Relaxed structures: Sr3Ta on amorphous SiO2

The learned potential PET-MAD made the oxide and the electrode by melting and quenching. DFT then relaxed the atoms toward forces of 0.1 eV/Å.

A periodic stack of oxide and electrode (O68Si34Sr20Ta6), relaxed in r2SCAN:
128
Lattice="10.5 0 0 0 10.5 0 0 0 25.6272" pbc="T T T"
O 3.227 2.366 0.037
O 3.019 8.02 0.003
O 4.274 10.478 0.009
Si 1.43 7.692 0.183
O 0.982 6.133 0.315
O 5.639 8.255 0.276
O 8.057 9.476 0.381
O 7.589 3.656 0.479
Si 4.198 8.966 0.577
Si 2 2.927 0.887
O 5.65 1.944 1.137
Si 7.028 8.465 1.086
O 7.836 7.057 1.336
O 0.961 8.594 1.45
Si 7.041 2.619 1.63
O 1.339 1.711 1.722
O 8.114 1.424 1.944
O 2.524 4.054 1.922
O 4.001 9.049 2.197
O 6.593 8.962 2.575
Si 8.043 6.552 2.838
O 9.682 9.806 2.843
Si 0.686 9.151 2.945
O 6.735 3.36 3.058
Si 8.901 0.708 3.175
O 8.963 5.206 3.173
Si 1.104 1.563 3.313
Si 5.151 9.252 3.314
Si 2.788 3.984 3.515
O 6.617 6.387 3.615
O 1.537 10.47 3.576
O 10.05 1.727 3.688
O 5.309 0.306 3.775
O 4.264 3.443 3.79
O 8.961 7.431 3.92
O 1.218 7.961 3.95
O 1.858 2.759 4.102
O 2.564 5.485 4.074
O 7.916 0.488 4.435
Si 5.752 3.405 4.363
Si 9.381 5.968 4.601
O 4.787 8.47 4.667
Si 6.384 0.626 4.946
Si 1.704 6.63 4.857
O 0.323 5.81 5.206
Si 6.659 6.057 5.215
O 6.069 2.152 5.349
O 5.859 4.678 5.361
O 8.216 5.671 5.714
Sr 2.125 9.643 6.019
O 2.386 7.214 6.148
O 6.333 10.027 6.152
O 6.26 7.213 6.255
Si 5.243 8.63 6.354
Sr 8.623 10.149 7.504
Sr 7.819 5.949 8.383
Sr 3.148 6.955 8.43
Sr 1.221 2.807 8.738
Sr 4.672 0.294 8.924
Sr 8.072 2.212 10.809
Sr 4.646 4.109 10.92
Sr 1.061 9.957 10.976
Sr 7.377 8.851 11.36
Sr 0.182 5.622 11.486
Ta 4.677 0.684 12.32
Ta 2.4 2.441 12.51
Sr 4.031 7.788 12.961
Ta 6.816 1.152 13.797
Ta 2.562 0.423 14.039
Sr 7.14 4.921 14.054
Sr 10.064 1.865 14.213
Ta 4.554 2.589 14.15
Sr 2.115 5.085 14.851
Ta 4.891 10.445 15.035
Sr 8.453 8.809 15.068
Sr 6.916 1.795 17.062
Sr 2.811 2.05 17.122
Sr 1.863 9.098 17.112
Sr 5.095 7.04 17.276
O 2.158 0.372 18.814
O 6.985 0.776 19.617
Si 3.828 8.899 19.662
O 2.308 2.775 19.757
O 3.992 4.906 19.764
O 9.14 9.573 19.795
O 4.878 2.505 20.05
O 4.802 7.445 20.016
O 4.741 10.31 20.052
Si 1.976 1.194 20.153
Si 3.613 3.472 20.445
Si 5.579 1.113 20.462
Si 7.762 10.134 20.513
O 0.454 1.005 20.691
Si 4.415 6.104 20.808
Si 10.007 10.272 21.035
O 2.926 8.907 21.111
O 6.745 9.058 21.174
O 2.922 0.959 21.488
O 8.637 0.375 21.707
O 5.63 5.449 21.733
O 3.113 6.259 21.796
O 6.212 1.392 21.951
O 3.252 3.699 22.019
O 0.156 9.143 21.987
Si 3.199 10.027 22.242
Si 6.067 8.909 22.669
O 4.725 9.851 22.833
Si 2.953 5.057 22.888
O 5.505 7.488 23.125
Si 5.6 5.895 23.324
Si 6.652 1.937 23.415
O 7.529 3.304 23.415
Si 0.591 9.401 23.531
O 2.093 10.023 23.461
O 1.491 5.082 23.574
O 7.375 9.124 23.591
O 4.201 5.286 23.936
O 5.239 2.082 24.185
O 9.865 10.238 24.215
O 6.844 5.548 24.299
O 7.555 1.015 24.394
O 0.685 8.072 24.426
Si 8.271 10.09 24.516
Si 7.887 4.335 24.635
O 9.422 4.906 24.573
Si 0.526 4.955 24.89
Si 4.614 1.568 25.576
O 0.865 3.533 25.564

A periodic stack of oxide and electrode (O68Si34Sr20Ta6), relaxed in r2SCAN:
128
Lattice="10.5 0 0 0 10.5 0 0 0 25.5771" pbc="T T T"
O 7.045 7.046 0.036
O 3.718 0.018 0.366
O 1.195 5.748 0.463
O 2.555 3.445 0.898
O 5.202 8.436 1.172
Si 6.568 7.626 1.495
O 9.886 7.504 1.564
Si 4.224 9.634 1.617
Si 0.392 6.252 1.802
O 7.657 8.737 1.963
O 1.54 1.26 2.23
O 2.866 8.97 2.206
Si 2.417 2.651 2.32
O 10.082 4.916 2.273
O 9.87 10.096 2.388
Si 9.164 8.627 2.519
O 6.391 6.452 2.589
O 5.054 0.063 2.661
O 3.864 2.347 2.919
Si 0.171 0.851 3.041
O 3.912 6.711 3.049
O 1.374 6.846 2.951
O 9.854 2.284 3.101
Si 2.706 7.72 3.231
O 1.603 3.619 3.334
Si 10.485 3.776 3.361
Si 4.702 1.231 3.743
Si 5.284 6.273 3.827
O 9.095 8.102 4.06
O 5.964 1.951 4.434
O 0.526 0.336 4.544
O 5.023 4.912 4.561
O 2.691 8.413 4.703
O 3.72 0.487 4.819
O 10.129 4.391 4.787
O 5.632 7.485 4.876
O 7.517 4.199 5.226
Si 6.757 2.757 5.637
Si 3.293 9.63 5.593
Si 8.851 7.984 5.659
Si 8.928 4.724 5.8
O 8.077 1.835 5.979
O 9.027 6.371 6.108
Si 0.431 10.374 6.087
O 7.456 8.534 6.288
O 10.019 8.995 6.313
Si 5.818 7.872 6.488
O 4.521 9.135 6.549
O 1.993 10.035 6.568
Sr 4.114 4.632 6.66
O 5.834 2.987 6.933
O 10.309 1.048 7.014
O 9.323 3.868 7.161
Si 8.957 2.099 7.383
Sr 10.272 5.665 8.709
Sr 8.759 9.759 8.761
Sr 3.305 9.439 8.904
Sr 6.311 2.25 9.363
Sr 6.039 6.718 9.909
Sr 1.705 2.319 11.123
Ta 8.762 8.096 11.632
Sr 2.146 6.538 11.737
Ta 6.718 9.716 11.665
Ta 8.847 0.696 11.915
Ta 0.363 9.637 12.173
Sr 9.092 4.625 12.489
Sr 3.747 9.81 13.056
Sr 5.989 2.326 13.646
Ta 10.136 7.769 13.892
Ta 8.326 9.673 13.954
Sr 6.303 6.995 14.076
Sr 0.362 1.187 14.925
Sr 1.36 5.047 15.432
Sr 2.09 8.862 16.36
Sr 8.421 3.504 16.904
Sr 8.937 7.502 17.141
Sr 5.949 10.479 17.055
O 1.193 0.512 17.194
Sr 4.547 5.039 17.632
Si 0.765 4.414 18.469
Si 1.124 1.192 18.615
O 0.272 2.566 18.887
O 2.623 1.5 19.196
O 8.088 3.67 19.288
O 5.113 0.496 19.519
O 0.381 0.086 19.694
O 10.498 7.787 19.685
O 5.871 5.362 19.777
Si 3.967 1.679 19.991
O 4.538 3.185 20.101
Si 7.464 4.854 20.125
O 0.391 5.11 20.116
O 8.439 6.143 20.32
Sr 9.045 1.843 20.54
Si 10.06 6.402 20.549
Si 0.282 9.191 20.517
Si 5.28 4.349 20.981
Si 5.008 10.332 21.052
O 4.288 8.895 21.232
O 1.622 9.033 21.426
O 9.41 9.322 21.442
O 3.918 1.005 21.491
O 6.819 4.082 21.511
O 6.385 10.47 21.905
O 4.254 4.898 22.066
O 10.156 6.953 22.123
Si 2.984 8.643 22.213
O 2.951 7.095 22.667
Si 9.256 8.21 22.681
O 10.381 1.353 22.944
O 7.83 7.547 23.073
Si 3.922 5.944 23.271
O 3.21 9.551 23.529
Si 6.419 0.071 23.554
O 5.335 6.632 23.689
O 7.91 0.657 23.912
O 9.725 9.221 23.907
Si 9.515 0.343 24.022
O 5.115 0.936 23.99
Si 6.594 7.547 24.15
O 2.405 1.428 24.157
Si 0.869 1.914 24.231
O 6.183 9.119 24.198
Si 3.614 0.367 24.387
O 3.148 5.11 24.43
O 0.931 3.521 24.475
O 10.383 1.024 25.25
Si 1.963 4.479 25.364

A periodic stack of oxide and electrode (O68Si34Sr20Ta6), relaxed in r2SCAN:
128
Lattice="10.5 0 0 0 10.5 0 0 0 25.066" pbc="T T T"
O 0.702 1.866 0.145
Si 2.83 5.247 0.179
O 3.411 6.751 0.17
O 1.22 5.384 0.513
Si 1.287 9.352 0.529
Si 0.092 6.565 0.672
Si 4.264 2.804 1.119
O 0.867 7.915 1.073
O 6.145 8.525 1.168
O 3.135 1.67 1.266
O 3.571 4.284 1.279
Si 1.556 1.478 1.475
O 9.439 6.435 1.829
O 1.311 10.402 1.758
O 5.419 2.46 2.208
O 6.882 0.208 2.548
O 1.069 2.426 2.643
Si 6.471 9.124 2.625
Si 8.954 7.099 3.241
O 7.775 8.239 3.158
Si 6.221 1.523 3.27
O 5.078 9.098 3.506
O 7.344 2.446 3.978
O 10.295 7.647 4.038
Si 0.599 2.75 4.125
O 10.494 4.256 4.066
O 8.355 5.86 4.163
O 5.343 0.942 4.52
O 9.835 1.78 4.507
O 2.864 0.254 4.589
Si 4.365 10.117 4.613
O 2.019 6.002 4.818
Si 9.443 4.987 5.04
Si 8.419 2.232 5.181
O 1.768 2.557 5.202
Si 0.821 7.008 5.217
O 8.642 3.787 5.813
Si 2.324 1.167 5.924
O 4.042 4.455 5.907
O 10.191 6.049 6.004
O 1.463 8.234 6.038
Si 2.997 5.627 6.125
O 4.42 9.398 6.056
Sr 6.144 5.412 6.162
O 3.928 7.003 6.281
Sr 9.752 9.728 6.34
O 8.11 1.217 6.359
O 1.087 0.52 6.718
Si 3.246 8.402 6.894
O 3.479 1.43 7.016
Sr 5.864 0.784 7.465
O 2.174 5.472 7.502
Sr 3.443 3.535 8.273
Sr 9.215 2.885 8.368
Si 6.435 3.754 8.783
Sr 2.103 0.089 9.041
Sr 1.652 6.688 9.597
Sr 6.426 6.447 10.277
Ta 4.601 9.396 11.52
Sr 6.129 2.417 11.573
Sr 8.826 9.658 11.648
Sr 0.975 2.793 12.006
Ta 2.075 9.095 12.252
Ta 3.753 7.02 12.458
Ta 3.662 0.696 13.243
Ta 5.933 9.962 13.755
Sr 0.707 6.621 14.114
Sr 6.763 6.759 14.37
Ta 3.618 8.778 14.416
Sr 3.906 4.129 14.584
Sr 0.742 0.053 15.098
Sr 7.989 2.326 15.408
O 9.512 0.751 16.67
Sr 4.465 0.703 16.841
Sr 7.49 9.372 17.524
Sr 4.041 7.38 17.616
Si 9.894 0.993 18.197
O 0.171 2.429 18.399
Si 7.159 1.893 18.509
O 5.024 9.45 18.627
O 0.446 10.286 18.678
O 0.661 7.499 18.894
Sr 7.303 4.845 18.965
O 8.546 0.905 19.097
O 1.171 4.832 19.077
Si 0.486 3.43 19.59
Si 0.37 8.965 19.601
Si 1.156 6.261 19.843
O 9.311 8.842 20.023
O 6.685 2.634 20.118
Si 5.243 9.698 20.191
O 2.647 6.738 20.329
O 9.636 3.915 20.452
O 6.752 9.158 20.593
O 1.468 2.688 20.652
O 5.028 0.709 20.787
O 1.467 9.027 20.817
O 4.156 8.791 21.004
O 0.237 6.114 21.189
Si 8.239 9.037 21.206
Si 5.842 2.005 21.349
Si 2.747 8.099 21.267
Si 9.971 4.807 21.809
O 4.899 3.184 22.013
O 8.595 10.341 22.069
O 8.421 7.768 22.176
Si 1.28 2.557 22.259
O 6.699 1.512 22.647
O 8.645 5.269 22.623
O 0.378 1.288 22.655
O 0.479 3.919 22.718
O 2.655 7.692 22.828
O 2.688 2.307 22.987
Si 7.744 0.485 23.284
Si 3.966 3.235 23.338
Si 8.528 6.729 23.386
O 3.268 4.65 23.778
O 4.991 8.315 23.87
O 7.092 9.772 24.131
Si 10.387 0.941 24.155
Si 3.458 7.996 24.206
O 8.801 1.238 24.253
O 9.858 6.775 24.308
O 7.253 7.057 24.335
O 0.204 9.886 24.502
O 4.796 2.719 24.645
Si 6.395 8.416 24.644
O 2.756 9.266 24.922

A periodic stack of oxide and electrode (O68Si34Sr20Ta6), relaxed in r2SCAN:
128
Lattice="10.5 0 0 0 10.5 0 0 0 24.9821" pbc="T T T"
Si 1.744 2.511 0.24
Si 7.71 4.293 0.422
O 3.744 8.932 0.357
O 6.371 5.2 0.502
O 0.342 3.027 0.887
O 9.025 5.017 1.031
Si 4.89 5.612 1.009
O 8.584 9.145 1.157
O 2.876 2.428 1.364
O 7.504 2.976 1.35
O 1.05 5.473 1.583
Si 10.365 4.367 1.651
O 4.863 7.035 1.802
Si 3.788 8.251 1.842
O 4.333 4.501 2.034
O 5.292 2.061 2.316
O 2.332 7.678 2.26
Si 3.955 2.978 2.42
Si 9.397 8.914 2.524
Si 1.107 6.716 2.623
O 10.193 7.5 2.561
Si 6.791 2.514 2.719
O 10.474 10.074 2.836
O 4.158 9.353 2.956
O 10.139 4.063 3.241
O 7.723 1.374 3.434
O 8.255 9.011 3.688
O 6.614 3.703 3.845
O 3.35 2.956 3.916
O 7.63 6.456 4.021
O 1.288 5.982 4.103
O 1.616 1.025 4.173
Si 0.5 10.365 4.358
Si 7.356 7.993 4.53
Si 4.649 9.582 4.478
O 5.217 0.594 4.649
Si 0.36 4.679 4.561
O 5.855 8.496 4.726
Si 8.346 1.312 4.939
Si 2.283 2.283 4.941
O 9.762 0.638 5.143
O 0.72 9.072 5.245
O 1.208 3.501 5.281
Si 6.957 3.619 5.432
O 8.381 2.828 5.515
O 9.732 5.374 5.525
Si 8.264 6.043 5.502
O 3.537 9.474 5.651
O 7.362 0.51 6.001
O 8.1 7.623 6.016
Si 5.808 1.054 6.092
O 5.844 2.7 6.201
O 7.171 5.037 6.159
O 2.964 1.695 6.287
Sr 2.142 7.497 6.422
Si 3.243 0.101 7.085
O 4.943 0.494 7.308
Sr 9.439 9.46 7.257
Sr 4.085 3.163 8.419
Sr 10.231 3.324 9.199
Sr 5.446 7.291 9.685
Sr 2.012 9.861 10.053
Sr 7.006 0.492 10.594
Sr 9.461 7.188 11.131
Ta 3.853 1.648 11.746
Sr 2.535 5.091 12.069
Sr 6.388 4.146 12.15
Ta 4.705 9.387 12.586
Sr 10.321 1.901 13.122
Ta 2.564 0.015 13.35
Ta 5.487 1.186 13.776
Sr 7.542 8.962 14.167
Ta 3.208 2.425 14.294
Sr 1.252 7.945 14.918
Ta 4.172 9.94 15.296
Sr 8.472 4.898 15.484
Sr 4.966 6.273 15.821
Si 1.954 0.806 15.941
Sr 1.581 3.992 16.66
Sr 9.398 0.61 17.008
O 6.949 5.376 17.235
Sr 4.825 2.166 17.278
Sr 2.548 9.434 18.448
Si 6.842 4.666 18.659
O 2.626 3.252 18.797
O 8.113 3.589 18.858
O 5.476 3.871 18.875
O 0.111 3.435 19.625
O 0.395 9.349 19.702
O 1.305 1.069 19.793
O 9.258 1.243 19.778
Si 1.564 2.67 19.821
Si 9.103 2.878 19.909
O 6.833 5.777 19.926
Sr 3.808 5.068 19.98
O 8.911 7.404 20.035
Si 10.447 0.334 20.604
Si 10.003 8.388 20.696
Si 7.733 6.686 20.898
O 2.063 3.134 21.326
O 8.593 3.208 21.41
O 9.395 9.705 21.427
O 6.888 7.873 21.637
O 0.377 7.482 21.743
O 0.438 0.993 22.089
O 8.392 5.769 22.065
O 2.591 5.314 22.357
Si 8.91 4.313 22.538
Si 1.604 4.008 22.589
O 0.032 4.349 22.725
O 5.107 9.635 22.878
O 3.471 7.633 22.983
Si 6.494 8.708 22.955
Si 0.544 7.877 23.311
O 1.295 9.313 23.37
Si 0.65 0.295 23.528
Si 2.844 6.299 23.627
O 7.588 9.611 23.671
O 8.095 3.909 23.879
Si 4.41 8.565 23.91
O 2.141 3.522 24.025
O 1.373 6.749 24.131
O 5.823 7.721 24.102
O 9.619 8.013 24.051
O 9.788 0.175 24.389
O 1.65 1.089 24.501
Si 8.883 9.366 24.571
O 3.824 5.716 24.758

A periodic stack of oxide and electrode (O68Si34Sr20Ta6), relaxed in r2SCAN:
128
Lattice="10.5 0 0 0 10.5 0 0 0 25.5727" pbc="T T T"
Si 0.618 5.947 0.103
O 1.211 1.684 0.332
O 7.316 9.905 0.339
Si 0.272 3.028 0.483
O 4.435 8.162 0.695
O 0.816 4.503 0.83
O 0.816 9.621 0.821
O 0.228 7.064 1.227
Si 5.43 5.055 1.275
O 3.951 5.712 1.429
O 6.653 6.186 1.382
O 9.639 2.754 1.623
Si 3.877 7.267 1.925
Si 0.9 8.387 1.867
Si 7.362 10.102 1.924
O 8.875 0.096 2.296
O 6.177 0.676 2.285
O 2.409 7.904 2.328
O 5.959 4.343 2.675
Si 7.129 5.53 2.828
O 7.095 8.778 2.817
O 8.606 4.873 2.852
Si 9.314 3.446 3.049
O 0.182 8.94 3.243
O 4.723 7.216 3.316
Si 9.907 10.362 3.521
Si 5.331 0.483 3.651
O 0.542 1.029 3.724
O 4.002 1.359 3.925
O 0.217 3.626 3.87
Si 6.062 8.086 3.923
O 4.907 9.452 3.887
O 8.374 2.477 3.976
O 7.051 6.606 4.013
Si 0.703 2.337 4.728
O 6.4 0.827 4.84
O 8.993 10.49 4.896
Sr 2.994 8.331 5.178
Si 8.581 1.549 5.3
O 2.171 2.569 5.326
Si 3.341 1.42 5.441
O 6.361 8.289 5.549
O 2.622 0.081 5.931
O 10.06 2.091 5.918
Sr 8.449 7.149 6.263
Si 6.075 1.127 6.417
O 4.616 1.871 6.421
O 7.585 1.87 6.586
Si 5.636 8.57 7.143
O 6.111 10.327 7.347
Sr 0.875 10.177 7.728
Sr 9.061 3.283 8.246
Ta 0.344 6.148 9.347
Sr 7.435 10.21 9.513
Sr 3.609 8.14 9.581
Sr 3.864 3.565 9.996
Sr 7.397 6.434 10.044
Ta 0.541 4.04 10.843
Ta 0.214 8.195 10.82
Sr 0.732 0.859 11.541
Ta 2.012 6.148 11.535
Ta 10.028 6.035 12.167
Sr 7.918 3.136 12.618
Sr 4.609 0.247 12.988
Sr 8.251 8.986 13.273
Sr 1.79 3.799 13.971
Sr 5.161 6.739 13.979
Sr 1.428 8.214 14.097
Ta 6.107 9.836 15.772
Sr 5.683 2.58 16.236
Sr 9.239 0.696 16.482
Sr 3.109 10.067 17.041
Sr 8.116 7.205 17.309
O 9.036 3.993 18.208
O 0.756 5.667 18.461
O 1.117 2.957 18.573
Si 0.095 4.201 18.806
Sr 6.488 9.865 19.157
O 2.075 0.496 19.459
O 1.981 8.135 19.482
Si 1.332 6.609 19.722
Si 9.575 0.259 19.791
Si 8.443 4.314 19.763
O 8.105 5.883 19.791
O 8.25 8.302 19.834
Si 1.371 1.975 19.897
O 2.489 5.603 20.318
Si 1.634 9.571 20.276
O 7.172 3.543 20.372
O 9.977 4.185 20.36
O 10.443 1.567 20.478
O 0.004 6.881 20.59
Si 8.872 7.094 20.648
O 0.063 9.604 20.558
O 8.163 0.345 20.76
O 2.208 2.937 20.921
O 4.561 3.894 20.993
Si 2.993 4.335 21.229
Si 5.99 3.29 21.487
O 2.505 9.722 21.639
O 6.14 1.672 21.763
Si 7.58 0.942 22.119
O 8.569 6.777 22.231
O 8.654 2.009 22.696
O 2.72 4.926 22.739
O 6.258 4.01 22.895
O 1.939 7.603 22.943
Si 2.282 9.199 23.15
O 7.398 10.326 23.271
Si 2.711 6.306 23.593
Si 8.713 6.624 23.832
O 4.237 6.733 23.922
O 1.21 10.161 23.912
O 3.632 9.293 24.039
O 6.093 8.371 24.205
Si 8.95 2.143 24.268
Si 6.791 4.166 24.402
O 7.64 5.54 24.386
O 10.114 6.054 24.422
O 8.607 8.143 24.423
Si 7.413 9.232 24.46
O 10.125 3.2 24.573
Si 4.596 8.14 24.648
O 9.535 0.729 24.905
O 7.599 2.822 24.881
O 2.079 6.202 25.069
Si 0.584 0.286 25.277
O 5.553 4.264 25.455

A periodic stack of oxide and electrode (O68Si34Sr20Ta6), relaxed in r2SCAN:
128
Lattice="10.5 0 0 0 10.5 0 0 0 23.6973" pbc="T T T"
O 5.126 10.118 0.417
Si 3.863 0.651 0.596
O 8.894 3.203 0.619
Si 6.456 5.5 0.625
O 7.728 10.348 0.639
Si 3.644 6.647 0.688
O 2.722 5.311 0.789
O 0.327 6.161 1.094
O 5.115 6.21 1.124
O 2.606 10.248 1.089
Si 10.43 7.717 1.221
O 0.848 3.456 1.269
O 4.049 1.896 1.605
Si 1.34 4.99 1.57
O 9.799 1.043 1.819
Si 9.952 2.704 1.758
O 8.918 7.734 1.752
O 3.159 7.751 1.763
O 7.529 5.498 1.852
Si 8.269 0.419 2.073
Si 2.371 9.086 2.186
O 0.794 8.622 2.304
O 7.448 1.707 2.549
O 5.904 3.651 2.739
Si 8.048 6.751 2.736
Si 4.541 2.748 2.87
O 9.706 3.241 3.246
O 1.44 5.208 3.175
O 6.809 7.596 3.313
O 8.098 9.868 3.316
O 3.464 3.742 3.446
O 2.765 9.71 3.627
Si 6.719 2.57 3.7
O 5.229 1.752 3.992
O 8.995 6.365 3.998
Si 2.243 4.344 4.282
O 5.326 9.375 4.346
Si 6.943 8.88 4.364
Si 10.214 2.841 4.806
O 1.432 3.015 4.765
Sr 10.144 9.333 4.806
Si 3.771 9.26 4.87
O 7.347 2.794 5.125
O 3.258 7.747 5.169
O 0.636 6.928 5.293
Si 9.757 6.011 5.401
O 9.959 4.399 5.486
O 2.671 5.275 5.537
Si 2.181 6.867 6.105
O 3.622 10.255 6.127
Sr 5.847 0.934 6.296
Sr 1.914 1.419 6.773
O 9.004 6.358 6.782
Sr 8.284 3.785 7.28
Sr 4.079 4.836 7.73
Sr 7.342 7.793 8.005
Sr 3.444 8.963 8.661
Sr 0.264 6.689 8.764
Sr 9.649 0.167 9.932
Sr 5.797 1.923 10.266
Sr 1.861 3.338 10.723
Ta 8.475 7.702 11.306
Ta 6.515 9.295 11.508
Sr 5.07 6.297 11.841
Sr 8.702 4.298 12.112
Sr 3.068 10.47 12.601
Sr 0.788 7.435 12.924
Ta 8.559 9.841 13.056
Ta 7.722 7.451 13.871
Ta 5.699 9.118 14.077
Sr 6.394 1.909 14.377
Sr 10.45 1.198 15.202
Ta 7.581 9.533 15.762
Sr 5.542 6.444 16.17
Sr 10.089 7.587 16.764
O 6.902 1.082 16.982
Sr 4.587 10.478 17.149
O 9.183 2.141 17.883
Si 7.583 1.778 18.249
O 1.448 2.29 18.233
Si 7.11 8.652 18.15
O 6.419 7.119 18.491
O 4.208 2.818 18.616
O 6.798 3.184 18.626
Si 10.421 2.365 18.893
O 0.939 6.235 19.007
O 5.788 9.682 19.146
Si 2.732 2.557 19.25
Si 5.456 3.536 19.449
O 5.198 5.132 19.447
O 10.263 3.853 19.572
O 7.986 8.886 19.642
O 7.548 1.009 19.7
Si 6.106 6.407 19.906
O 10.419 1.213 20
O 2.318 3.927 20.012
Si 0.976 4.837 19.965
O 2.98 1.274 20.201
Si 6.989 10.051 20.199
O 2.911 7.405 20.318
Si 1.347 7.101 20.389
O 7.424 5.819 20.652
O 0.562 8.418 20.833
O 5.413 3.061 21.014
O 5.37 7.404 20.954
O 1.034 5.766 21.314
Si 3.935 7.939 21.454
O 3.719 9.546 21.483
Si 2.934 0.453 21.597
Si 10.478 0.956 21.582
O 7.843 3.013 21.847
O 6.671 10.03 21.813
O 8.877 7.617 21.873
O 9.463 10.241 21.943
O 1.385 0.291 21.979
Si 8.182 6.2 22.036
Si 10.008 8.709 22.053
O 10.302 2.404 22.294
Si 6.317 3.015 22.368
O 9.242 5.024 22.434
Si 9.118 3.435 22.731
O 3.545 1.285 22.832
O 3.588 7.297 22.897
O 6.174 1.673 23.21
O 7.114 6.46 23.202
Si 6.481 0.102 23.325
O 6.06 4.172 23.468
O 0.177 8.464 23.508

A periodic stack of oxide and electrode (O68Si34Sr20Ta6), relaxed in r2SCAN:
128
Lattice="10.5 0 0 0 10.5 0 0 0 26.1005" pbc="T T T"
Si 7.702 8.924 0.137
O 7.144 7.41 0.325
O 2.602 6.987 0.418
O 5.78 5.164 0.829
Si 5.435 3.599 0.914
Si 3.657 8.113 0.917
O 6.866 2.837 1.038
O 9.5 3.668 1.009
Si 0.436 4.418 1.183
O 1.699 3.433 1.434
Si 6.254 6.587 1.4
O 8.25 9.485 1.531
O 4.913 7.441 1.671
Si 8.28 2.973 1.837
O 3.052 9.178 1.954
O 4.354 3.264 2.079
O 8.774 1.494 2.196
O 2.639 1.216 2.351
Si 2.82 2.822 2.432
O 0.3 5.425 2.437
O 7.16 6.343 2.717
Si 8.62 10.49 2.732
Si 2.978 10.318 3.082
O 7.962 3.837 3.172
O 10.03 10.034 3.331
Si 7.703 5.291 3.83
O 0.445 7.619 3.817
O 2.543 3.333 3.927
Si 0.146 6.045 3.919
O 7.502 10.436 3.891
O 4.318 0.086 3.968
O 1.921 9.804 4.177
Si 0.458 9.149 4.299
O 9.114 5.814 4.436
O 5.11 7.38 4.645
O 1.242 5.397 4.914
O 6.533 5.134 4.96
Si 2.416 4.313 5.2
O 3.865 5.062 5.394
Si 5.2 5.929 5.422
Si 7.319 10.459 5.497
Si 4.461 0.326 5.564
O 5.988 0.85 5.831
O 10.49 9.233 5.84
Si 5.514 8.207 6.018
O 6.964 8.916 5.951
O 8.615 0.531 6.245
O 3.403 1.248 6.314
O 0.689 1.231 6.378
O 4.413 9.358 6.352
O 2.051 3.475 6.508
Si 10.118 0.067 6.747
O 5.457 6.767 6.888
Si 2.014 1.92 7.15
O 10.111 10.118 8.269
Sr 4.338 0.461 8.855
Sr 0.944 8.229 8.969
Sr 4.92 6.545 9.432
Sr 1.675 3.649 9.991
Sr 8.807 0.424 10.089
Sr 8.655 6.446 11.466
Sr 5.85 3.031 11.75
Sr 5.691 9.356 12.264
Sr 1.993 0.258 12.401
Sr 2.243 6.704 12.855
Ta 5.735 5.949 13.518
Sr 9.634 3.124 13.679
Sr 9.261 9.338 14.337
Sr 3.292 3.397 14.543
Ta 7.971 6.261 14.843
Ta 6.703 4.001 15.069
Ta 6.04 8.044 15.317
Sr 6.059 0.849 15.899
Ta 5.075 5.768 16.115
Sr 2.626 8.958 16.102
Sr 0.631 1.934 17.288
Ta 7.312 6.703 17.356
Sr 0.434 5.966 17.458
O 0.794 10.038 17.892
Sr 8.711 9.537 18.467
Sr 7.017 3.6 18.57
O 2.12 7.853 18.561
O 0.659 4.102 18.895
Si 1.479 9.216 19.089
Sr 4.552 7.463 19.178
Si 8.236 6.45 19.529
O 1.321 1.799 19.759
O 2.702 10.088 19.868
Si 0.682 3.27 20.218
O 0.282 9.079 20.265
Si 2.265 0.888 20.727
O 9.706 2.921 20.782
O 7.194 2.55 21.093
O 8.878 6.103 21.081
O 9.15 0.356 21.288
O 3.409 1.906 21.292
Si 8.705 1.907 21.495
O 1.523 3.696 21.564
Si 10.472 9.918 21.628
O 1.274 0.357 21.935
O 4.126 7.217 22.007
Si 2.951 3.238 22.156
O 3.848 4.61 22.155
O 6.881 7.269 22.301
Si 8.066 6.149 22.453
Si 7.089 3.152 22.666
O 7.353 4.73 22.823
O 10.13 8.943 22.841
Si 5.464 7.559 22.967
O 8.427 2.276 23.085
Si 3.737 5.95 23.06
O 5.718 2.698 23.335
O 5.453 9.069 23.493
O 3.074 2.727 23.692
O 9.033 6.651 23.657
O 2.416 5.992 23.976
O 5.032 6.349 24.009
Si 9.773 8.017 24.116
Si 4.506 2.318 24.338
O 4.527 0.747 24.633
O 0.637 7.656 24.893
Si 5.152 9.805 24.906
O 8.837 8.883 25.101
Si 1.622 6.461 25.335
O 4.687 3.173 25.666
O 4.08 8.904 25.68
O 6.516 9.921 25.756
O 0.76 5.231 25.921
